Relaxed surfaces of Mn2FeB2 (Cmmm)

Miller indices refer to the conventional cell with roughly a = 2.9 Å, b = 10.4 Å, c = 2.9 Å. A slab's termination, or an adsorbate's site, needn't be the most stable one. Unless it was free, the lattice is the bulk crystal's, which may come from another functional.

A (111) slab (10 B, 5 Fe and 10 Mn atoms, net moment 37.2 μB), relaxed in r2SCAN:
25
Lattice="4.1233 0 0 -1.0381 5.4297 0 0 0 23.1998" pbc="T T F"
B 3.097 2.921 7.161
Mn 1.08 3.527 7.268
Fe 3.135 5.012 7.498
B 0.036 1.737 7.841
Mn 2.121 1.108 7.877
B 1.038 2.504 9.169
Mn 3.116 3.169 9.307
Fe 1.057 4.646 9.58
Mn 0.029 0.689 9.833
B 2.087 1.348 10.002
B 3.129 2.127 11.198
Mn 1.067 2.782 11.317
Fe 3.129 4.256 11.6
Mn 2.105 0.3 11.883
B 0.044 0.955 12.002
B 1.085 1.734 13.198
Mn 3.144 2.393 13.366
Fe 1.078 3.866 13.619
Mn -0.981 5.342 13.893
B 2.135 0.577 14.03
Mn 1.052 1.973 15.323
B 3.137 1.344 15.358
Fe 3.123 3.499 15.702
Mn 1.055 4.984 15.932
B 0.076 0.16 16.039

A (111) slab with O added as an adsorbate (20 B, 10 Fe, 20 Mn and 1 O atoms, net moment 74.4 μB), relaxed in r2SCAN with the first 26 atoms held:
51
Lattice="3.0852 5.4297 0 -5.1614 5.4297 0 0 0 23.1998" pbc="T T F"
B -1.027 2.921 5.911
B -2.065 8.351 5.911
Mn -3.044 3.527 6.018
Mn 1.08 3.527 6.018
Fe -0.989 5.012 6.248
Fe -2.027 10.442 6.248
B 0.036 1.737 6.591
Mn -3.041 6.538 6.627
Mn 1.083 6.538 6.627
B -1.002 7.167 6.591
B 1.038 2.504 7.919
B 0 7.934 7.919
Mn -1.007 3.169 8.057
Mn -2.045 8.599 8.057
Fe -3.066 4.646 8.33
Fe 1.057 4.646 8.33
Mn 0.029 0.689 8.583
Mn -1.009 6.119 8.583
B -3.074 6.778 8.752
B 1.049 6.778 8.752
B -0.994 2.127 9.948
B -2.032 7.557 9.948
Mn 1.067 2.782 10.067
Mn 0.029 8.212 10.067
Fe -0.994 4.256 10.35
Fe -2.032 9.685 10.35
Mn -3.054 5.723 10.632
Mn 1.064 5.732 10.638
B 0.042 0.954 10.749
B -0.996 6.38 10.759
B -4.081 7.162 11.942
B 0.045 7.164 11.95
Mn -0.981 2.394 12.118
Mn -2.02 7.826 12.105
Fe -3.05 3.863 12.379
Fe 1.076 3.865 12.36
Mn -2.012 10.765 12.635
Mn -0.985 5.342 12.678
B -3.034 6.006 12.775
B 1.098 6.006 12.779
B -0.986 1.346 14.09
Mn 1.046 1.98 14.063
B -2.046 6.806 14.054
Mn 0.007 7.401 14.087
Fe -2.039 8.935 14.437
Fe -1.008 3.45 14.471
Mn -3.092 5.01 14.7
Mn 1.094 4.969 14.664
B 0.073 0.161 14.778
B -0.977 5.724 14.964
O -1.405 4.773 15.861

A (111) slab with O added as an adsorbate (20 B, 10 Fe, 20 Mn and 1 O atoms, net moment 73.4 μB), relaxed in r2SCAN with the first 26 atoms held:
51
Lattice="3.0852 5.4297 0 -5.1614 5.4297 0 0 0 23.1998" pbc="T T F"
B -1.027 2.921 5.911
B -2.065 8.351 5.911
Mn -3.044 3.527 6.018
Mn 1.08 3.527 6.018
Fe -0.989 5.012 6.248
Fe -2.027 10.442 6.248
B 0.036 1.737 6.591
Mn -3.041 6.538 6.627
Mn 1.083 6.538 6.627
B -1.002 7.167 6.591
B 1.038 2.504 7.919
B 0 7.934 7.919
Mn -1.007 3.169 8.057
Mn -2.045 8.599 8.057
Fe -3.066 4.646 8.33
Fe 1.057 4.646 8.33
Mn 0.029 0.689 8.583
Mn -1.009 6.119 8.583
B -3.074 6.778 8.752
B 1.049 6.778 8.752
B -0.994 2.127 9.948
B -2.032 7.557 9.948
Mn 1.067 2.782 10.067
Mn 0.029 8.212 10.067
Fe -0.994 4.256 10.35
Fe -2.032 9.685 10.35
Mn -3.054 5.727 10.635
Mn 1.069 5.735 10.639
B 0.044 0.953 10.755
B -0.994 6.383 10.752
B -4.081 7.156 11.964
B 0.041 7.164 11.958
Mn -0.984 2.389 12.109
Mn -2.022 7.819 12.116
Fe 1.075 3.868 12.347
Fe -3.048 3.861 12.367
Mn -0.984 5.338 12.644
Mn -2.024 10.759 12.646
B -3.029 5.986 12.779
B 1.086 6.012 12.803
B -0.989 1.345 14.08
Mn 1.047 1.893 14.117
B -2.028 6.752 14.085
Mn 0.004 7.453 14.095
Fe -0.9 3.493 14.494
Fe -2.139 8.907 14.514
Mn -3.057 4.907 14.698
Mn 1.043 5.055 14.742
B 0.072 0.129 14.764
B -0.961 5.611 14.786
O 1.055 3.29 15.34

A (111) slab (20 B, 10 Fe and 20 Mn atoms, net moment 74.3 μB), relaxed in r2SCAN with the first 26 atoms held:
50
Lattice="3.0852 5.4297 0 -5.1614 5.4297 0 0 0 23.1998" pbc="T T F"
B -1.027 2.921 5.911
B -2.065 8.351 5.911
Mn -3.044 3.527 6.018
Mn 1.08 3.527 6.018
Fe -0.989 5.012 6.248
Fe -2.027 10.442 6.248
B 0.036 1.737 6.591
Mn -3.041 6.538 6.627
Mn 1.083 6.538 6.627
B -1.002 7.167 6.591
B 1.038 2.504 7.919
B 0 7.934 7.919
Mn -1.007 3.169 8.057
Mn -2.045 8.599 8.057
Fe -3.066 4.646 8.33
Fe 1.057 4.646 8.33
Mn 0.029 0.689 8.583
Mn -1.009 6.119 8.583
B -3.074 6.778 8.752
B 1.049 6.778 8.752
B -0.994 2.127 9.948
B -2.032 7.557 9.948
Mn 1.067 2.782 10.067
Mn 0.029 8.212 10.067
Fe -0.994 4.256 10.35
Fe -2.032 9.685 10.35
Mn -3.056 5.727 10.636
Mn 1.067 5.727 10.636
B 0.043 0.954 10.753
B -0.995 6.383 10.753
B -4.078 7.164 11.95
B 0.045 7.164 11.949
Mn -0.982 2.393 12.115
Mn -2.019 7.823 12.115
Fe -3.047 3.866 12.372
Fe 1.077 3.866 12.371
Mn -0.985 5.341 12.646
Mn -2.023 10.771 12.645
B -3.029 6.007 12.783
B 1.095 6.007 12.783
B -0.99 1.349 14.11
Mn 1.049 1.975 14.072
B -2.028 6.778 14.109
Mn 0.01 7.405 14.073
Fe -1.003 3.502 14.452
Fe -2.042 8.932 14.452
Mn -3.072 4.987 14.686
Mn 1.052 4.987 14.686
B 0.071 0.163 14.791
B -0.966 5.593 14.79
